Relaxed surfaces of V4IrC2 (Cmcm)

Miller indices refer to the conventional cell with roughly a = 3.0 Å, b = 10.0 Å, c = 10.4 Å. A slab's termination, or an adsorbate's site, needn't be the most stable one. Unless it was free, the lattice is the bulk crystal's, which may come from another functional.

A (130) slab (20 C, 10 Ir and 40 V atoms), relaxed in r2SCAN:
70
Lattice="6.7124 0 0 0 10.6383 0 0 0 24.7998" pbc="T T F"
Ir 0.167 7.979 7.442
V 2.588 7.979 7.584
C 3.018 5.94 7.669
V 4.999 6.366 7.66
V 4.999 9.591 7.66
C 3.018 10.018 7.669
C 5.771 0.715 8.037
C 5.771 4.604 8.037
V 1.057 0 8.154
V 1.057 5.319 8.154
V 3.795 1.124 8.437
V 3.795 4.195 8.437
V 6.113 2.66 8.488
Ir 1.816 2.66 8.674
Ir 4.958 7.979 9.472
V 3.049 6.377 9.717
V 0.813 7.979 9.712
V 3.049 9.581 9.717
C 1.091 5.927 9.985
C 1.091 10.031 9.985
V 5.832 0.009 10.237
V 5.832 5.31 10.237
C 3.858 0.661 10.394
C 3.858 4.658 10.394
V 1.92 1.139 10.689
V 4.171 2.66 10.669
V 1.92 4.18 10.689
Ir 6.607 2.66 10.86
Ir 3.126 7.979 11.689
V 1.143 6.402 11.917
V 5.596 7.979 11.913
V 1.143 9.556 11.917
C 5.9 5.959 12.173
C 5.9 9.999 12.173
V 3.926 0 12.4
V 3.926 5.319 12.4
C 1.952 0.64 12.626
C 1.952 4.68 12.626
V 6.709 1.083 12.883
V 2.256 2.66 12.887
V 6.709 4.237 12.883
Ir 4.726 2.66 13.11
Ir 1.245 7.979 13.94
V 5.933 6.458 14.11
V 3.681 7.979 14.131
V 5.933 9.499 14.11
C 3.994 5.98 14.406
C 3.994 9.978 14.406
V 2.02 5.328 14.563
V 2.02 10.629 14.563
C 0.048 0.608 14.815
C 0.048 4.712 14.815
V 4.803 1.058 15.082
V 0.326 2.66 15.088
V 4.803 4.262 15.082
Ir 2.894 2.66 15.328
Ir 6.037 7.979 16.126
V 1.739 7.979 16.312
V 4.057 6.443 16.363
V 4.057 9.515 16.363
V 0.082 0 16.646
V 0.082 5.319 16.646
C 2.081 6.034 16.763
C 2.081 9.923 16.763
C 4.834 0.621 17.131
V 2.853 1.047 17.14
V 2.853 4.272 17.14
C 4.834 4.699 17.131
V 5.264 2.66 17.215
Ir 0.973 2.66 17.358

A (133) slab (24 C, 12 Ir and 48 V atoms), relaxed in r2SCAN with the first 34 atoms held:
84
Lattice="6.7124 0 0 -1.0131 12.5381 0 0 0 26.3983" pbc="T T F"
Ir 2.102 4.797 10.968
V 5.042 11.025 11.033
V 4.583 4.686 11.145
V 4.813 7.856 11.089
Ir 0.811 10.914 11.211
C 2.835 8.272 11.612
C 5.748 0.35 11.884
V 2.803 12.353 11.86
V 1.013 1.001 12.028
V 0.11 6.013 11.974
V 0.904 8.528 12.082
C 2.991 1.653 12.171
V 4.922 2.188 12.195
C 4.891 6.269 12.444
Ir 0.203 3.627 12.845
V 3.142 9.855 12.91
V 2.684 3.516 13.022
V 2.913 6.685 12.966
Ir 5.623 9.744 13.088
C 0.935 7.101 13.488
V 0.904 11.182 13.737
C 2.835 11.717 13.761
V 4.922 4.842 13.851
V 4.813 12.369 13.904
C 1.091 0.483 14.048
V 5.716 7.357 13.958
V 3.022 1.018 14.072
C 2.991 5.099 14.321
Ir 5.015 2.456 14.721
V 1.013 5.515 14.843
V 1.242 8.684 14.787
V 0.784 2.345 14.899
Ir 3.723 8.573 14.964
C 5.748 5.93 15.365
Ir 6.185 0.573 7.279
V 3.845 1.115 7.753
C 2.946 2.821 8.005
V 1.004 2.249 8.131
C 0.143 4.079 8.333
V 3.794 8.215 8.352
V 4.855 3.5 8.503
V 4.756 11.144 8.537
V 2.133 4.487 8.575
C 1.989 8.622 8.726
Ir 4.006 5.959 9.136
V 0.194 12.306 9.211
V -0.284 5.798 9.269
Ir 2.614 12.046 9.404
V 0.142 9.077 9.478
C 4.802 9.419 9.612
V 5.679 1.026 9.892
C 0.961 1.548 9.997
V 2.026 7.181 10.097
V 2.956 2.197 10.199
V 2.862 9.703 10.211
C 4.911 2.866 10.336
V 0.157 3.353 10.325
C 0.077 7.432 10.545
V 5.652 10.015 15.602
C 0.897 10.525 15.599
V 2.952 3.654 15.657
V 2.888 11.196 15.725
V 3.814 6.152 15.851
C 4.862 11.831 15.936
V 0.109 12.374 16.043
C 1.06 3.935 16.265
V 5.781 4.221 16.549
Ir 3.181 1.328 16.57
V -0.587 7.543 16.651
V 5.58 1.146 16.803
Ir 1.824 7.407 16.794
C 3.9 4.749 17.22
V 3.681 8.869 17.353
V 0.945 9.871 17.429
C 5.664 9.276 17.592
V 1.083 2.507 17.718
V 2.02 5.039 17.677
V 4.818 11.111 17.791
C 2.868 10.542 17.909
C 5.81 2.685 18.004
V 3.897 3.113 18.181
V 1.917 12.213 18.19
Ir 0.668 0.17 18.675
C 2.104 3.569 18.883

A (116) slab (28 C, 14 Ir and 56 V atoms), relaxed in r2SCAN:
98
Lattice="5.2966 0 0 -0.4814 19.9006 0 0 0 25.4754" pbc="T T F"
V 1.868 18.599 7.512
Ir 1.278 0.923 7.644
C 2.435 16.77 7.857
V 3.614 7.822 8.221
V 4.114 0.465 8.272
C 4.393 4.039 8.284
C 2.221 6.5 8.258
V 2.845 2.821 8.407
V 0.674 5.311 8.622
V 2.668 10.069 8.617
Ir 0.368 9.235 8.692
C 4.099 13.292 8.726
V 3.259 15.161 8.652
V 0.857 16.326 8.879
Ir -0.173 18.573 9.038
V 4.93 11.54 9.212
V 3.276 5.235 9.343
C 1.63 14.58 9.374
C 1.687 4.016 9.627
V 2.772 18.007 9.616
V -0.021 2.888 9.737
C 3.615 1.656 9.768
V 1.936 0.501 9.86
V 2.515 12.848 9.936
V 1.923 7.709 9.958
V -0.032 13.963 10.148
Ir 4.89 6.843 10.233
C 3.328 10.978 10.221
Ir 4.318 16.239 10.645
V 4.175 9.226 10.714
C 0.733 12.225 10.778
V 2.509 2.842 11.002
C 0.89 1.685 11.194
V 1.931 15.672 11.193
V 4.476 0.502 11.259
V 1.637 10.466 11.35
C 2.289 19.169 11.253
V 1.305 5.2 11.364
V 0.641 18.028 11.411
C 2.51 8.608 11.69
Ir 4.23 4.512 11.77
V 4.401 11.647 11.795
V 3.325 6.847 12.196
Ir 3.49 13.959 12.166
C -0.08 9.897 12.338
V 1.738 0.458 12.509
V 1.109 13.237 12.6
V 0.803 8.056 12.738
V 3.21 18.006 12.738
C -0.376 19.192 12.686
C 1.5 16.821 12.789
V 0.496 2.875 12.876
V -0.133 15.654 12.967
C 1.685 6.214 13.137
Ir 3.411 2.153 13.31
V 3.577 9.265 13.279
V 2.501 4.465 13.68
Ir 2.672 11.6 13.705
C 4.392 7.504 13.786
V -0.032 5.645 14.126
V 0.3 10.912 14.111
V 0.483 17.985 14.065
V 2.426 15.61 14.217
C 4.132 16.843 14.222
V 4.971 0.44 14.283
C 0.715 14.427 14.281
V 4.393 13.27 14.473
C 0.872 3.886 14.697
V 2.727 6.886 14.761
Ir 2.102 19.773 14.83
Ir 2.011 9.269 15.243
V 1.637 2.149 15.327
C 3.574 5.134 15.254
V 4.387 3.264 15.539
V 4.979 8.402 15.517
V -0.331 15.611 15.616
V 1.626 13.224 15.738
C 3.287 14.456 15.707
C -0.082 12.096 15.848
V 3.649 18.005 15.859
C -0.025 1.532 16.102
V 3.626 10.877 16.132
V 1.972 4.571 16.263
Ir 1.297 17.439 16.438
V 0.267 19.686 16.596
C 2.803 2.82 16.749
V 3.643 0.951 16.824
Ir 1.237 6.877 16.784
V 4.234 6.043 16.858
V 0.931 10.801 16.854
V 4.057 13.291 17.068
C 4.681 9.612 17.217
C 2.509 12.073 17.192
V 2.788 15.647 17.204
V 3.288 8.289 17.255
C 3.985 19.242 17.618
Ir 0.327 15.188 17.831
V 4.552 17.414 17.964
